Relaxed structures: Fm-3m BaSe(100) on P63mc ZnO(10-10)

3 cells of BaSe(100) on 4 of ZnO(10-10), with [001] along [1-210]; the film is strained by +4.9% and −2.2% in the plane and −0.2% along its normal. The learned potential PET-MAD placed the film on the substrate, for up to three pairs of terminations. DFT then relaxed up to 6 Å on each side of the interface, with the rest of the substrate held and the rest of the film rigid, and the same atoms of each slab alone.

The interface (18 Ba, 64 O, 18 Se and 64 Zn atoms), relaxed in r2SCAN+rVV10:
164
Lattice="-6.4641 0 0 -3.232 -10.4037 0 0 0 53.76" pbc="T T F"
O -8.083 -7.187 7.211
O -4.851 -7.187 7.211
O -4.851 -1.985 7.211
O -1.619 -1.985 7.211
Zn -8.087 -5.376 7.535
Zn -4.855 -5.376 7.535
Zn -4.855 -0.174 7.535
Zn -1.623 -0.174 7.535
Zn -6.467 -7.796 8.013
Zn -3.235 -7.796 8.013
Zn -6.467 -2.594 8.013
Zn -3.235 -2.594 8.013
O -6.471 -9.76 8.139
O -3.239 -9.76 8.139
O -6.471 -4.558 8.139
O -3.239 -4.558 8.139
O -6.465 -7.169 9.969
O -3.233 -7.169 9.969
Zn -6.465 -5.21 10.042
Zn -3.233 -5.21 10.042
O -6.465 -1.967 9.969
O -3.233 -1.967 9.969
Zn -6.465 -0.008 10.042
Zn -3.233 -0.008 10.042
O -8.081 -9.759 10.918
O -4.849 -9.759 10.918
Zn -8.081 -7.779 10.886
Zn -4.849 -7.779 10.886
O -4.849 -4.558 10.918
O -1.617 -4.558 10.918
Zn -4.849 -2.577 10.886
Zn -1.617 -2.577 10.886
Zn -8.08 -10.402 12.772
Zn -4.848 -10.402 12.772
O -8.08 -7.175 12.772
O -4.848 -7.175 12.772
Zn -4.848 -5.2 12.772
Zn -1.616 -5.2 12.772
O -4.848 -1.974 12.772
O -1.616 -1.974 12.772
O -6.464 -9.776 13.705
O -3.232 -9.776 13.705
Zn -6.464 -7.801 13.705
Zn -3.232 -7.801 13.705
O -6.464 -4.574 13.705
O -3.232 -4.574 13.705
Zn -6.464 -2.599 13.705
Zn -3.232 -2.599 13.705
Zn -6.464 -10.402 15.571
Zn -3.232 -10.402 15.571
O -6.464 -7.175 15.571
O -3.232 -7.175 15.571
Zn -6.464 -5.2 15.571
Zn -3.232 -5.2 15.571
O -6.464 -1.974 15.571
O -3.232 -1.974 15.571
O -8.08 -9.776 16.504
O -4.848 -9.776 16.504
Zn -8.08 -7.801 16.504
Zn -4.848 -7.801 16.504
O -4.848 -4.574 16.504
O -1.616 -4.574 16.504
Zn -4.848 -2.599 16.504
Zn -1.616 -2.599 16.504
Zn -8.08 -10.402 18.37
Zn -4.848 -10.402 18.37
O -8.08 -7.175 18.37
O -4.848 -7.175 18.37
Zn -4.848 -5.2 18.37
Zn -1.616 -5.2 18.37
O -4.848 -1.974 18.37
O -1.616 -1.974 18.37
O -6.464 -9.776 19.303
O -3.232 -9.776 19.303
Zn -6.464 -7.801 19.303
Zn -3.232 -7.801 19.303
O -6.464 -4.574 19.303
O -3.232 -4.574 19.303
Zn -6.464 -2.599 19.303
Zn -3.232 -2.599 19.303
Zn -6.464 -10.402 21.169
Zn -3.232 -10.402 21.169
O -6.464 -7.175 21.169
O -3.232 -7.175 21.169
Zn -6.464 -5.2 21.169
Zn -3.232 -5.2 21.169
O -6.464 -1.974 21.169
O -3.232 -1.974 21.169
O -8.08 -9.776 22.102
O -4.848 -9.776 22.102
Zn -8.08 -7.801 22.102
Zn -4.848 -7.801 22.102
O -4.848 -4.574 22.102
O -1.616 -4.574 22.102
Zn -4.848 -2.599 22.102
Zn -1.616 -2.599 22.102
O -4.845 -7.142 23.914
Zn -4.846 -5.164 23.939
O -8.086 -7.187 24.011
Zn -1.62 -5.175 23.995
O -4.85 -1.974 23.999
O -1.621 -1.995 23.984
Zn -4.851 -0.008 23.969
Zn -1.615 -0.039 23.964
Zn -6.398 -7.856 24.792
Zn -3.304 -7.856 24.812
O -6.44 -4.539 24.831
O -3.259 -4.541 24.847
O -6.457 -9.808 24.903
O -3.241 -9.809 24.911
Zn -6.47 -2.578 24.955
Zn -3.233 -2.578 24.959
O -6.279 -7.165 26.672
O -3.414 -7.17 26.702
Zn -6.306 -5.167 26.7
Zn -3.385 -5.169 26.723
Zn -9.675 -10.391 26.834
Zn -6.485 -10.384 26.822
Zn -8.075 -7.626 26.891
O -6.551 -1.994 26.868
O -3.16 -1.987 26.876
O -1.61 -4.925 27.314
O -8.078 -9.452 27.552
O -4.849 -9.887 27.738
O -4.852 -4.38 27.705
Zn -1.624 -3.052 27.691
Zn -4.863 -7.956 27.776
Zn -4.856 -2.397 27.762
Ba -8.16 -8.244 29.973
Se -4.922 -1.19 30.066
Ba -1.693 -0.681 30.053
Se -4.927 -7.694 30.228
Ba -4.936 -4.473 30.234
Se -1.697 -3.827 30.194
Se -8.156 -7.901 33.297
Ba -1.694 -4.313 33.37
Ba -4.923 -0.964 33.396
Se -1.691 -0.809 33.43
Ba -4.924 -7.836 33.469
Se -4.925 -4.399 33.514
Ba -8.156 -7.831 36.708
Se -4.924 -7.831 36.708
Ba -4.924 -4.364 36.708
Se -1.692 -4.364 36.708
Se -4.924 -0.896 36.708
Ba -1.692 -0.896 36.708
Se -8.156 -7.831 40.007
Ba -4.924 -7.831 40.007
Se -4.924 -4.364 40.007
Ba -1.692 -4.364 40.007
Ba -4.924 -0.896 40.007
Se -1.692 -0.896 40.007
Ba -8.155 -7.826 43.315
Se -4.921 -7.833 43.308
Ba -4.923 -4.358 43.315
Se -1.689 -4.365 43.308
Se -4.921 -0.897 43.308
Ba -1.691 -0.89 43.315
Ba -4.923 -7.83 46.53
Ba -1.691 -4.362 46.53
Ba -4.923 -0.895 46.53
Se -8.153 -7.832 46.555
Se -4.921 -4.364 46.555
Se -1.689 -0.896 46.555

The strained slab of Fm-3m BaSe(100) alone (18 Ba and 18 Se atoms), relaxed in r2SCAN+rVV10:
36
Lattice="-6.4641 0 0 -3.232 -10.4037 0 0 0 30.24" pbc="T T F"
Ba -8.163 -7.812 6.948
Se -4.93 -7.812 6.922
Ba -4.931 -4.344 6.948
Se -1.698 -4.344 6.922
Se -4.93 -0.876 6.922
Ba -1.699 -0.876 6.948
Se -8.164 -7.812 10.168
Ba -4.933 -7.811 10.162
Se -4.932 -4.344 10.168
Ba -1.701 -4.343 10.162
Ba -4.933 -0.875 10.162
Se -1.7 -0.876 10.168
Ba -8.164 -7.812 13.47
Se -4.932 -7.812 13.47
Ba -4.932 -4.345 13.47
Se -1.7 -4.345 13.47
Se -4.932 -0.877 13.47
Ba -1.7 -0.877 13.47
Se -8.164 -7.812 16.769
Ba -4.932 -7.812 16.769
Se -4.932 -4.345 16.769
Ba -1.7 -4.345 16.769
Ba -4.932 -0.877 16.769
Se -1.7 -0.877 16.769
Ba -8.163 -7.807 20.077
Se -4.929 -7.815 20.071
Ba -4.931 -4.339 20.077
Se -1.697 -4.347 20.071
Se -4.929 -0.879 20.071
Ba -1.699 -0.871 20.077
Se -8.162 -7.813 23.318
Ba -4.931 -7.811 23.292
Se -4.93 -4.345 23.318
Ba -1.699 -4.344 23.292
Ba -4.931 -0.876 23.292
Se -1.697 -0.877 23.318
